Relaxed structures: In0.625Al0.375P/In0.4375Al0.5625As on GaP0.5Sb0.5(001)

Each layer is strained to the substrate's lattice, and an alloy is one quasirandom cell.

Bulk In0.625Al0.375P, strained in its (001) plane (In0.625Al0.375P), relaxed in r2SCAN+rVV10:
{"group": "Pm", "cell": {"a": 8.163, "b": 8.163, "c": 11.332, "beta": 90.0}, "sites": [["Al", "1a", 0.5039, 0, 0.5681], ["Al", "1b", 0.5035, 0.5, 0.5673], ["Al", "1b", 0.504, 0.5, 0.0576], ["Al", "1b", 0.9959, 0.5, 0.5665], ["Al", "2c", 0.7459, 0.2539, 0.808], ["In", "1a", 0.504, 0, 0.0577], ["In", "1a", 0.9948, 0, 0.5674], ["In", "1a", 0.9961, 0, 0.0575], ["In", "1b", 0.9961, 0.5, 0.0573], ["In", "2c", 0.2545, 0.2546, 0.808], ["In", "2c", 0.2548, 0.2545, 0.3169], ["In", "2c", 0.7457, 0.2546, 0.3179], ["P", "1a", 0.25, 0, 0.1873], ["P", "1a", 0.2629, 0, 0.682], ["P", "1a", 0.7356, 0, 0.6972], ["P", "1a", 0.7502, 0, 0.1923], ["P", "1b", 0.2497, 0.5, 0.6719], ["P", "1b", 0.2635, 0.5, 0.177], ["P", "1b", 0.7363, 0.5, 0.1818], ["P", "1b", 0.7495, 0.5, 0.6872], ["P", "2c", 0.5014, 0.2501, 0.456], ["P", "2c", 0.5128, 0.2635, 0.9349], ["P", "2c", 0.9878, 0.2499, 0.9245], ["P", "2c", 0.9992, 0.2637, 0.4458]]}

Bulk In0.4375Al0.5625As, strained in its (001) plane (9 Al, 16 As and 7 In atoms), relaxed in r2SCAN+rVV10:
32
Lattice="8.1628 0 0 0 8.1628 0 0 0 11.8307" pbc="T T T"
Al 4.113 4.11 0.791
In 8.125 4.118 0.795
Al 4.115 8.129 0.799
In 8.128 8.125 0.795
As 2.145 4.192 2.222
As 2.137 8.054 2.245
As 6.008 4.081 2.333
As 6.023 8.162 2.355
In 2.09 2.054 3.724
Al 6.076 2.054 3.728
Al 2.086 6.108 3.719
Al 6.077 6.108 3.723
As 0 6.025 5.041
As 8.057 2.138 5.151
As 4.083 6.121 5.174
As 4.196 2.039 5.285
Al 4.109 4.112 6.606
Al 8.127 4.116 6.595
Al 4.113 8.13 6.606
In 8.125 8.13 6.602
As 2.045 4.084 7.926
As 2.147 0.002 8.019
As 6.108 4.194 8.041
As 6.006 8.057 8.134
In 2.104 2.066 9.586
In 6.065 2.064 9.584
In 2.101 6.1 9.587
Al 6.071 6.103 9.587
As 8.061 6.121 10.974
As 0.004 2.041 11.089
As 4.197 6.11 11.181
As 4.086 2.046 11.296

A superlattice of the two layers (21 Al, 24 As, 27 In and 24 P atoms), relaxed in r2SCAN:
96
Lattice="8.1628 0 0 0 8.1628 0 0 0 34.7524" pbc="T T T"
Al 4.085 4.099 0.683
In 8.16 4.101 0.653
In 4.083 8.14 0.706
In 8.16 8.14 0.667
P 6.017 4.103 2.043
P 2.146 4.084 2.051
P 6.133 8.146 2.174
P 2.03 8.159 2.182
In 2.077 2.079 3.627
In 6.09 2.082 3.579
In 2.078 6.083 3.634
In 6.091 6.084 3.617
P 8.142 2.155 5.057
P 8.15 6.009 5.073
P 4.109 2.042 5.168
P 4.102 6.122 5.184
Al 4.119 0.003 6.444
In 8.116 0.004 6.434
Al 4.117 4.079 6.433
Al 8.126 4.079 6.425
P 2.039 4.079 7.604
P 2.146 0.002 7.725
P 6.122 4.081 7.786
P 6.007 0.001 7.906
In 2.074 2.082 9.148
Al 6.094 2.077 9.147
In 2.075 6.081 9.147
Al 6.094 6.086 9.148
P 8.063 2.045 10.47
P 8.062 6.118 10.474
P 4.189 2.163 10.567
P 4.19 6.001 10.572
In 4.118 0.003 11.926
In 8.125 0.003 11.97
Al 4.119 4.079 11.97
In 8.125 4.079 11.984
P 2.158 4.079 13.319
P 2.062 0.002 13.395
P 6.001 4.071 13.398
P 6.099 0.011 13.473
In 2.102 2.058 14.878
In 6.062 2.059 14.939
In 2.104 6.104 14.871
In 6.065 6.105 14.899
P 0.016 2.059 16.311
P 0.003 6.102 16.279
P 4.064 2.036 16.523
P 4.086 6.127 16.491
Al 4.086 4.094 17.765
In 8.149 4.093 17.799
Al 4.087 8.149 17.797
In 8.15 8.148 17.761
As 2.153 4.171 19.228
As 2.127 8.075 19.248
As 6.029 0.004 19.305
As 6 4.079 19.284
In 2.09 2.053 20.732
Al 6.076 2.055 20.68
Al 2.084 6.11 20.688
Al 6.077 6.11 20.668
As 8.156 6.024 21.994
As 8.043 2.138 22.118
As 4.088 6.123 22.125
As 4.212 2.039 22.252
Al 8.123 4.119 23.545
Al 4.113 4.116 23.556
Al 4.116 8.128 23.557
In 8.119 8.126 23.557
As 2.044 4.085 24.866
As 2.148 0.001 24.96
As 6.109 4.197 24.987
As 6.003 8.056 25.082
In 2.106 2.067 26.522
In 6.069 2.067 26.519
In 2.103 6.1 26.526
Al 6.075 6.104 26.524
As 8.061 6.129 27.904
As 0.004 2.032 28.024
As 4.203 6.102 28.107
As 4.089 2.053 28.226
In 8.119 4.119 29.538
Al 4.118 8.126 29.533
Al 4.119 4.113 29.556
In 8.119 8.121 29.57
As 2.134 4.204 30.956
As 2.155 8.042 30.976
As 6.021 4.083 31.094
As 5.995 8.158 31.112
In 2.099 2.052 32.422
Al 6.068 2.05 32.479
Al 2.094 6.11 32.461
Al 6.07 6.109 32.484
As 8.082 2.033 33.838
As 0.009 6.125 33.76
As 4.073 6.028 33.921
As 4.168 2.13 34.001
